Relaxed structures from a DFT study of MoOCp adsorbed on Mo(111)

They can include metastable forms and reference structures, such as a clean host or a free molecule. Learned potentials proposed many of the starting structures, and made any amorphous part.

A slab (C5H5Mo85O), relaxed in rev-vdW-DF2 with the first 42 atoms held:
96
Lattice="11.7814 0 0 -5.8907 10.203 0 0 0 27.5" pbc="T T F"
Mo 9.257 0.486 6
Mo 1.683 1.943 6
Mo 5.891 3.401 6
Mo -1.683 4.859 6
Mo 2.525 6.316 6
Mo 6.732 7.774 6
Mo -0.841 9.231 6
Mo 6.732 0.972 6.909
Mo -0.841 2.429 6.909
Mo 3.366 3.887 6.909
Mo 7.574 5.344 6.909
Mo 0 6.802 6.909
Mo 4.208 8.26 6.909
Mo -3.366 9.717 6.909
Mo 0 0 7.818
Mo 4.208 1.458 7.818
Mo 8.415 2.915 7.818
Mo 0.842 4.373 7.818
Mo 5.049 5.83 7.818
Mo -2.525 7.288 7.818
Mo 1.683 8.745 7.818
Mo 9.257 0.486 8.727
Mo 1.683 1.943 8.727
Mo 5.891 3.401 8.727
Mo -1.683 4.859 8.727
Mo 2.525 6.316 8.727
Mo 6.732 7.774 8.727
Mo -0.841 9.231 8.727
Mo 6.732 0.972 9.636
Mo -0.841 2.429 9.636
Mo 3.366 3.887 9.636
Mo 7.574 5.344 9.636
Mo 0 6.802 9.636
Mo 4.208 8.26 9.636
Mo -3.366 9.717 9.636
Mo 0 0 10.545
Mo 4.208 1.458 10.545
Mo 8.415 2.915 10.545
Mo 0.842 4.373 10.545
Mo 5.049 5.83 10.545
Mo -2.525 7.288 10.545
Mo 1.683 8.745 10.545
Mo 9.254 0.49 11.467
Mo 1.69 1.936 11.467
Mo 5.893 3.406 11.475
Mo -1.695 4.861 11.451
Mo 2.529 6.321 11.46
Mo 6.734 7.771 11.47
Mo -0.843 9.228 11.473
Mo 6.728 0.97 12.398
Mo -0.833 2.423 12.388
Mo 3.379 3.885 12.394
Mo 7.578 5.342 12.371
Mo 0 6.804 12.383
Mo 4.206 8.25 12.39
Mo -3.366 9.711 12.397
Mo 11.764 0.005 13.291
Mo 4.203 1.455 13.304
Mo 8.416 2.939 13.304
Mo 0.855 4.367 13.256
Mo 5.065 5.828 13.306
Mo -2.546 7.258 13.306
Mo 1.673 8.74 13.29
Mo -1.639 4.858 14.151
Mo 2.492 6.28 14.242
Mo 6.749 7.785 14.226
Mo 9.229 0.492 14.258
Mo 1.685 1.971 14.259
Mo 5.901 3.4 14.267
Mo -0.877 9.209 14.264
Mo 6.708 0.959 15.025
Mo -0.828 2.435 15.037
Mo 3.385 3.897 15.03
Mo 0.018 6.796 15.027
Mo 4.196 8.238 15.008
Mo -3.396 9.727 15.019
Mo 7.512 5.361 15.156
Mo 11.745 0.008 15.739
Mo 4.198 1.442 15.745
Mo 1.677 8.737 15.745
Mo 8.448 2.888 15.806
Mo 4.967 5.87 15.81
Mo 0.849 4.375 15.944
Mo -2.499 7.253 15.938
Mo -1.657 4.884 16.737
C 6.9 5.699 17.268
C 7.813 4.547 17.618
O 0.059 4.586 17.661
H 5.872 5.603 17.738
C 7.681 6.899 17.66
H 7.346 3.563 17.82
H 7.221 7.88 17.777
C -2.924 6.486 18.364
C -2.906 5.049 18.498
H -2.286 7.16 18.937
H -2.429 4.495 19.308

A slab (C5H5Mo85O), relaxed in rev-vdW-DF2 with the first 42 atoms held:
96
Lattice="11.7814 0 0 -5.8907 10.203 0 0 0 27.5" pbc="T T F"
Mo 9.257 0.486 6
Mo 1.683 1.943 6
Mo 5.891 3.401 6
Mo -1.683 4.859 6
Mo 2.525 6.316 6
Mo 6.732 7.774 6
Mo -0.841 9.231 6
Mo 6.732 0.972 6.909
Mo -0.841 2.429 6.909
Mo 3.366 3.887 6.909
Mo 7.574 5.344 6.909
Mo 0 6.802 6.909
Mo 4.208 8.26 6.909
Mo -3.366 9.717 6.909
Mo 0 0 7.818
Mo 4.208 1.458 7.818
Mo 8.415 2.915 7.818
Mo 0.842 4.373 7.818
Mo 5.049 5.83 7.818
Mo -2.525 7.288 7.818
Mo 1.683 8.745 7.818
Mo 9.257 0.486 8.727
Mo 1.683 1.943 8.727
Mo 5.891 3.401 8.727
Mo -1.683 4.859 8.727
Mo 2.525 6.316 8.727
Mo 6.732 7.774 8.727
Mo -0.841 9.231 8.727
Mo 6.732 0.972 9.636
Mo -0.841 2.429 9.636
Mo 3.366 3.887 9.636
Mo 7.574 5.344 9.636
Mo 0 6.802 9.636
Mo 4.208 8.26 9.636
Mo -3.366 9.717 9.636
Mo 0 0 10.545
Mo 4.208 1.458 10.545
Mo 8.415 2.915 10.545
Mo 0.842 4.373 10.545
Mo 5.049 5.83 10.545
Mo -2.525 7.288 10.545
Mo 1.683 8.745 10.545
Mo 9.256 0.482 11.463
Mo 1.685 1.948 11.467
Mo 5.891 3.403 11.464
Mo -1.679 4.862 11.47
Mo 2.522 6.316 11.473
Mo 6.733 7.778 11.465
Mo -0.835 9.223 11.451
Mo 6.73 0.967 12.387
Mo -0.838 2.428 12.387
Mo 3.362 3.888 12.403
Mo 7.568 5.345 12.392
Mo 0.018 6.795 12.395
Mo 4.205 8.255 12.393
Mo -3.373 9.711 12.392
Mo 0.014 0.01 13.291
Mo 4.204 1.457 13.273
Mo 8.403 2.908 13.282
Mo 0.831 4.389 13.307
Mo 5.042 5.827 13.288
Mo -2.518 7.282 13.294
Mo 1.673 8.736 13.31
Mo -0.856 9.223 14.174
Mo 9.264 0.485 14.263
Mo 1.696 1.96 14.282
Mo 5.865 3.391 14.274
Mo -1.696 4.867 14.254
Mo 2.51 6.321 14.312
Mo 6.685 7.786 14.274
Mo 6.729 0.968 15.036
Mo -0.849 2.433 15.01
Mo 3.357 3.899 15.043
Mo 7.552 5.33 15.009
Mo 4.222 8.261 15.023
Mo -0.006 6.796 15.145
Mo -3.359 9.711 15.067
Mo -0.004 0.014 15.75
Mo 8.425 2.911 15.736
Mo 5.05 5.825 15.74
Mo 4.191 1.417 15.81
Mo 0.833 4.308 15.769
Mo -2.608 7.288 15.793
Mo 1.766 8.826 15.809
O -0.953 7.229 16.925
Mo -0.684 9.282 16.885
H 7.003 1.262 18.142
H 4.352 1.839 18.132
C 4.797 0.836 18.29
C 6.208 0.566 18.391
C 0.484 9.463 18.942
C -1.788 9.904 18.86
H -2.865 9.808 18.957
C -0.814 8.952 19.243
H 1.431 8.974 19.156
H -1.022 7.954 19.619

A slab (C5H5Mo85O), relaxed in rev-vdW-DF2 with the first 42 atoms held:
96
Lattice="11.7814 0 0 -5.8907 10.203 0 0 0 27.5" pbc="T T F"
Mo 9.257 0.486 6
Mo 1.683 1.943 6
Mo 5.891 3.401 6
Mo -1.683 4.859 6
Mo 2.525 6.316 6
Mo 6.732 7.774 6
Mo -0.841 9.231 6
Mo 6.732 0.972 6.909
Mo -0.841 2.429 6.909
Mo 3.366 3.887 6.909
Mo 7.574 5.344 6.909
Mo 0 6.802 6.909
Mo 4.208 8.26 6.909
Mo -3.366 9.717 6.909
Mo 0 0 7.818
Mo 4.208 1.458 7.818
Mo 8.415 2.915 7.818
Mo 0.842 4.373 7.818
Mo 5.049 5.83 7.818
Mo -2.525 7.288 7.818
Mo 1.683 8.745 7.818
Mo 9.257 0.486 8.727
Mo 1.683 1.943 8.727
Mo 5.891 3.401 8.727
Mo -1.683 4.859 8.727
Mo 2.525 6.316 8.727
Mo 6.732 7.774 8.727
Mo -0.841 9.231 8.727
Mo 6.732 0.972 9.636
Mo -0.841 2.429 9.636
Mo 3.366 3.887 9.636
Mo 7.574 5.344 9.636
Mo 0 6.802 9.636
Mo 4.208 8.26 9.636
Mo -3.366 9.717 9.636
Mo 0 0 10.545
Mo 4.208 1.458 10.545
Mo 8.415 2.915 10.545
Mo 0.842 4.373 10.545
Mo 5.049 5.83 10.545
Mo -2.525 7.288 10.545
Mo 1.683 8.745 10.545
Mo 9.243 0.484 11.463
Mo 1.689 1.953 11.454
Mo 5.887 3.398 11.467
Mo -1.678 4.859 11.468
Mo 2.527 6.31 11.474
Mo 6.736 7.769 11.464
Mo -0.845 9.237 11.474
Mo 6.73 0.966 12.398
Mo -0.851 2.418 12.388
Mo 3.359 3.875 12.371
Mo 7.566 5.344 12.391
Mo -0.003 6.8 12.399
Mo 4.2 8.245 12.394
Mo -3.362 9.709 12.384
Mo 4.19 1.486 13.31
Mo 8.424 2.92 13.292
Mo 0.859 4.353 13.307
Mo 5.032 5.811 13.303
Mo -2.53 7.293 13.292
Mo 1.675 8.744 13.305
Mo 5.871 10.189 13.251
Mo 1.657 1.893 14.153
Mo 5.884 3.374 14.224
Mo 6.707 7.813 14.247
Mo 9.267 0.46 14.26
Mo -1.674 4.875 14.26
Mo 2.508 6.298 14.263
Mo -0.851 9.259 14.268
Mo 6.749 0.984 15.022
Mo -0.852 2.402 15.031
Mo 7.551 5.353 15.005
Mo -0.011 6.816 15.029
Mo 4.197 8.228 15.027
Mo -3.389 9.693 15.03
Mo 3.401 3.92 15.157
Mo 8.434 2.933 15.742
Mo -2.536 7.285 15.748
Mo 1.66 8.748 15.747
Mo 0.789 4.344 15.806
Mo 5.104 5.875 15.805
Mo 4.158 1.433 15.937
Mo 5.874 10.181 15.945
Mo 1.677 1.897 16.737
C 3.996 4.28 17.27
C 2.544 4.06 17.621
O 0.563 0.556 17.661
C 4.65 3.006 17.658
H 4.424 5.219 17.74
H 5.73 2.917 17.772
H 1.922 4.954 17.825
C 3.709 2.187 18.359
C 2.453 2.886 18.498
H 3.978 1.296 18.929
H 1.734 2.744 19.307

A slab (C5H5Mo85O), relaxed in rev-vdW-DF2 with the first 42 atoms held:
96
Lattice="11.7814 0 0 -5.8907 10.203 0 0 0 27.5" pbc="T T F"
Mo 9.257 0.486 6
Mo 1.683 1.943 6
Mo 5.891 3.401 6
Mo -1.683 4.859 6
Mo 2.525 6.316 6
Mo 6.732 7.774 6
Mo -0.841 9.231 6
Mo 6.732 0.972 6.909
Mo -0.841 2.429 6.909
Mo 3.366 3.887 6.909
Mo 7.574 5.344 6.909
Mo 0 6.802 6.909
Mo 4.208 8.26 6.909
Mo -3.366 9.717 6.909
Mo 0 0 7.818
Mo 4.208 1.458 7.818
Mo 8.415 2.915 7.818
Mo 0.842 4.373 7.818
Mo 5.049 5.83 7.818
Mo -2.525 7.288 7.818
Mo 1.683 8.745 7.818
Mo 9.257 0.486 8.727
Mo 1.683 1.943 8.727
Mo 5.891 3.401 8.727
Mo -1.683 4.859 8.727
Mo 2.525 6.316 8.727
Mo 6.732 7.774 8.727
Mo -0.841 9.231 8.727
Mo 6.732 0.972 9.636
Mo -0.841 2.429 9.636
Mo 3.366 3.887 9.636
Mo 7.574 5.344 9.636
Mo 0 6.802 9.636
Mo 4.208 8.26 9.636
Mo -3.366 9.717 9.636
Mo 0 0 10.545
Mo 4.208 1.458 10.545
Mo 8.415 2.915 10.545
Mo 0.842 4.373 10.545
Mo 5.049 5.83 10.545
Mo -2.525 7.288 10.545
Mo 1.683 8.745 10.545
Mo -0.838 9.241 11.44
Mo 9.252 0.482 11.465
Mo 1.689 1.941 11.477
Mo 5.894 3.4 11.473
Mo -1.68 4.853 11.46
Mo 2.522 6.32 11.469
Mo 6.727 7.775 11.468
Mo 6.726 0.971 12.402
Mo -0.839 2.425 12.394
Mo 3.364 3.888 12.404
Mo 7.566 5.335 12.395
Mo -0.006 6.799 12.389
Mo 4.214 8.255 12.395
Mo -3.371 9.712 12.397
Mo 0.012 -0.001 13.296
Mo 4.206 1.464 13.314
Mo 8.414 2.905 13.296
Mo 0.835 4.372 13.288
Mo 5.044 5.82 13.297
Mo -2.536 7.276 13.26
Mo 1.662 8.756 13.309
Mo 2.524 6.336 14.245
Mo -0.877 9.234 14.179
Mo 9.265 0.468 14.259
Mo 1.731 1.944 14.258
Mo 5.858 3.36 14.255
Mo -1.72 4.886 14.258
Mo 6.753 7.747 14.27
Mo -0.833 2.424 15.003
Mo 3.351 3.906 15.03
Mo 7.559 5.315 15.02
Mo -0.007 6.78 15.023
Mo 4.228 8.256 15.015
Mo -3.392 9.702 15.047
Mo 6.758 1 15.072
Mo 11.767 0.004 15.743
Mo 0.805 4.397 15.736
Mo 5.049 5.862 15.733
Mo 8.447 2.896 15.755
Mo 1.644 8.761 15.807
Mo -2.547 7.246 15.926
Mo 4.213 1.448 16.115
Mo -0.861 9.17 16.664
O -1.959 7.874 17.643
H 3.952 4.079 17.839
H 1.835 2.397 17.899
C 4.006 2.994 17.922
C 2.881 2.115 18.004
C 5.187 2.221 18.102
H 6.205 2.598 18.143
C 3.349 0.805 18.278
C 4.785 0.86 18.326
H -3.148 10.124 18.459
H 5.455 0.082 18.724

A slab (C5H5Mo85O), relaxed in rev-vdW-DF2 with the first 42 atoms held:
96
Lattice="11.7814 0 0 -5.8907 10.203 0 0 0 27.5" pbc="T T F"
Mo 9.257 0.486 6
Mo 1.683 1.943 6
Mo 5.891 3.401 6
Mo -1.683 4.859 6
Mo 2.525 6.316 6
Mo 6.732 7.774 6
Mo -0.841 9.231 6
Mo 6.732 0.972 6.909
Mo -0.841 2.429 6.909
Mo 3.366 3.887 6.909
Mo 7.574 5.344 6.909
Mo 0 6.802 6.909
Mo 4.208 8.26 6.909
Mo -3.366 9.717 6.909
Mo 0 0 7.818
Mo 4.208 1.458 7.818
Mo 8.415 2.915 7.818
Mo 0.842 4.373 7.818
Mo 5.049 5.83 7.818
Mo -2.525 7.288 7.818
Mo 1.683 8.745 7.818
Mo 9.257 0.486 8.727
Mo 1.683 1.943 8.727
Mo 5.891 3.401 8.727
Mo -1.683 4.859 8.727
Mo 2.525 6.316 8.727
Mo 6.732 7.774 8.727
Mo -0.841 9.231 8.727
Mo 6.732 0.972 9.636
Mo -0.841 2.429 9.636
Mo 3.366 3.887 9.636
Mo 7.574 5.344 9.636
Mo 0 6.802 9.636
Mo 4.208 8.26 9.636
Mo -3.366 9.717 9.636
Mo 0 0 10.545
Mo 4.208 1.458 10.545
Mo 8.415 2.915 10.545
Mo 0.842 4.373 10.545
Mo 5.049 5.83 10.545
Mo -2.525 7.288 10.545
Mo 1.683 8.745 10.545
Mo 9.258 0.481 11.468
Mo 1.684 1.946 11.464
Mo 5.888 3.404 11.467
Mo -1.688 4.865 11.472
Mo 2.525 6.32 11.474
Mo 6.725 7.771 11.453
Mo -0.843 9.225 11.466
Mo 6.737 0.968 12.379
Mo -0.845 2.435 12.386
Mo 3.363 3.892 12.39
Mo 7.564 5.352 12.372
Mo 0.002 6.8 12.394
Mo 4.192 8.237 12.397
Mo -3.372 9.718 12.382
Mo 4.205 1.436 13.29
Mo 8.401 2.937 13.289
Mo 0.843 4.38 13.289
Mo 5.062 5.829 13.307
Mo -2.551 7.276 13.308
Mo 1.687 8.738 13.302
Mo 5.876 10.197 13.295
Mo 9.268 0.465 14.225
Mo 5.871 3.412 14.214
Mo 6.705 7.771 14.159
Mo 1.696 1.975 14.251
Mo -1.698 4.87 14.259
Mo 2.566 6.319 14.313
Mo -0.837 9.215 14.253
Mo 6.752 0.991 15.003
Mo -0.866 2.452 15.004
Mo 3.368 3.856 15.023
Mo -0.004 6.798 15.025
Mo 7.597 5.29 15.144
Mo 4.139 8.291 15.147
Mo -3.383 9.71 15.053
Mo 0.836 4.383 15.734
Mo 0.021 0.087 15.796
Mo 4.192 1.418 15.75
Mo 8.427 2.831 15.791
Mo -2.514 7.346 15.828
Mo 1.596 8.781 15.779
Mo 5.032 5.743 15.946
Mo 6.598 7.696 16.715
O 5.037 8.901 16.987
C 7.613 4.548 17.235
C 8.135 5.941 17.545
C 6.172 4.608 17.614
H 8.225 3.743 17.746
H 5.603 3.7 17.819
H -2.561 6.034 17.77
C 5.931 5.848 18.318
C 7.167 6.585 18.451
H 5.045 6.046 18.925
H 7.423 7.263 19.269
